Relaxed point defects in V2Tc (Cmmm)

Each is one defect in a periodic cell, named by the atoms that it adds and removes. Nearby atoms may have rearranged, and its site needn't be the most stable one. Unless it was free, the lattice is the bulk crystal's, which may come from another functional.

One V vacancy (Tc24V47), relaxed in r2SCAN:
71
Lattice="6.3585 -6.3442 -5.9861 -6.3585 -6.3442 -5.9861 -6.3585 6.3442 -5.9861" pbc="T T T"
Tc -4.244 -8.441 -14.974
Tc -4.244 -4.248 -14.974
V -2.113 -8.466 -13.473
V -4.231 -6.344 -13.479
V -6.359 -4.227 -13.474
V -2.113 -4.223 -13.473
V -8.484 -2.105 -13.472
V -4.233 -2.105 -13.472
Tc -4.234 -8.452 -11.972
V -2.115 -6.344 -11.972
Tc -4.234 -4.237 -11.972
Tc -10.601 -2.104 -11.972
Tc -6.359 -2.098 -11.972
Tc -2.116 -2.104 -11.972
V 0 -10.623 -10.502
V -2.113 -8.466 -10.472
V -4.231 -6.344 -10.466
V 0 -6.344 -10.477
V -6.359 -4.227 -10.47
V -2.113 -4.223 -10.472
V -8.484 -2.105 -10.472
V -4.233 -2.105 -10.472
V 0 -2.066 -10.502
V -10.644 0 -10.514
V -6.359 0 -10.477
V -2.073 0 -10.514
Tc 0 -8.451 -8.981
Tc -4.244 -8.441 -8.97
V -2.116 -6.344 -8.983
V 2.116 -6.344 -8.983
Tc -4.244 -4.248 -8.97
Tc 0 -4.237 -8.981
Tc -6.359 -2.107 -8.978
Tc -2.115 -2.096 -8.988
V -8.474 0 -8.976
V -4.243 0 -8.976
Tc -6.359 2.107 -8.978
Tc -2.115 2.096 -8.988
V 0 0 -8.947
V 0 -6.344 -7.481
V -6.359 -4.278 -7.457
V -2.126 -4.24 -7.486
V 2.126 -4.24 -7.486
V -4.246 -2.122 -7.487
V 0 -2.117 -7.488
V -6.359 0 -7.482
V -2.127 0 -7.493
V -4.246 2.122 -7.487
V -6.359 4.278 -7.457
V -4.286 -6.344 -7.444
V 4.286 -6.344 -7.444
V -2.138 -6.344 -5.986
V 2.138 -6.344 -5.986
Tc -4.243 -4.24 -5.986
Tc 0 -4.247 -5.986
Tc 4.243 -4.24 -5.986
Tc -6.359 -2.115 -5.986
Tc -2.125 -2.107 -5.986
V -4.244 0 -5.986
V 0 0 -5.986
Tc -6.359 2.115 -5.986
Tc -2.125 2.107 -5.986
V -2.126 -4.24 -4.486
V 2.126 -4.24 -4.486
V -4.246 -2.122 -4.485
V 0 -2.117 -4.484
V -2.127 0 -4.48
V -4.246 2.122 -4.485
Tc -2.115 -2.096 -2.984
V 0 0 -3.025
Tc -2.115 2.096 -2.984

One Tc vacancy (Tc23V48), relaxed in r2SCAN:
71
Lattice="6.3585 -6.3442 -5.9861 -6.3585 -6.3442 -5.9861 -6.3585 6.3442 -5.9861" pbc="T T T"
Tc -4.234 -8.447 -14.962
Tc -4.244 -4.239 -14.974
V -4.234 -6.35 -13.47
V -6.359 -4.238 -13.476
V -2.115 -4.234 -13.47
V -8.482 -2.113 -13.473
V -4.235 -2.113 -13.473
V -2.073 -8.453 -13.439
Tc -2.111 -10.58 -11.972
Tc -4.225 -8.446 -11.972
V -2.129 -6.334 -11.972
Tc -4.24 -4.242 -11.972
Tc -10.601 -2.103 -11.972
Tc -6.359 -2.098 -11.972
Tc -2.116 -2.103 -11.972
V 0 -10.529 -10.513
V -2.073 -8.453 -10.505
V -4.234 -6.35 -10.475
V 0 -6.393 -10.507
V -6.359 -4.238 -10.468
V -2.115 -4.234 -10.474
V -8.482 -2.113 -10.472
V -4.235 -2.113 -10.472
V 0 -2.119 -10.477
V -10.605 0.002 -10.47
V -6.359 0.009 -10.47
V -2.112 0.002 -10.47
Tc -4.234 -8.447 -8.982
Tc 0 -8.447 -8.991
V -2.111 -6.35 -8.99
V 2.111 -6.35 -8.99
Tc -4.244 -4.239 -8.971
Tc 0 -4.244 -8.982
Tc -6.359 -2.103 -8.968
Tc -2.125 -2.103 -8.976
V -8.469 -0.006 -8.968
V -4.248 -0.006 -8.968
V 0 -0.003 -8.979
Tc -6.359 2.101 -8.977
Tc -2.114 2.105 -8.988
V -4.247 -6.342 -7.488
V 0 -6.335 -7.488
V 4.247 -6.342 -7.488
V -2.125 -4.224 -7.486
V 2.125 -4.224 -7.486
V -4.286 -2.108 -7.453
V 0 -2.116 -7.48
V -6.359 -0.049 -7.451
V -2.125 -0.006 -7.484
V -4.243 2.111 -7.484
V -6.359 4.225 -7.481
V -6.359 -4.185 -7.445
V -6.359 -6.335 -5.986
V -2.127 -6.338 -5.986
V 2.127 -6.338 -5.986
Tc -4.248 -4.235 -5.986
Tc 0 -4.239 -5.986
Tc -2.134 -2.102 -5.986
V -4.229 0.01 -5.986
V 0 -0.007 -5.986
Tc -6.359 2.085 -5.986
Tc -2.118 2.102 -5.986
V -2.125 -4.224 -4.486
V 2.125 -4.224 -4.486
V -4.286 -2.108 -4.519
V 0 -2.116 -4.492
V -2.125 -0.006 -4.489
V -4.243 2.111 -4.488
Tc -2.125 -2.103 -2.996
V 0 -0.003 -2.993
Tc -2.114 2.105 -2.985
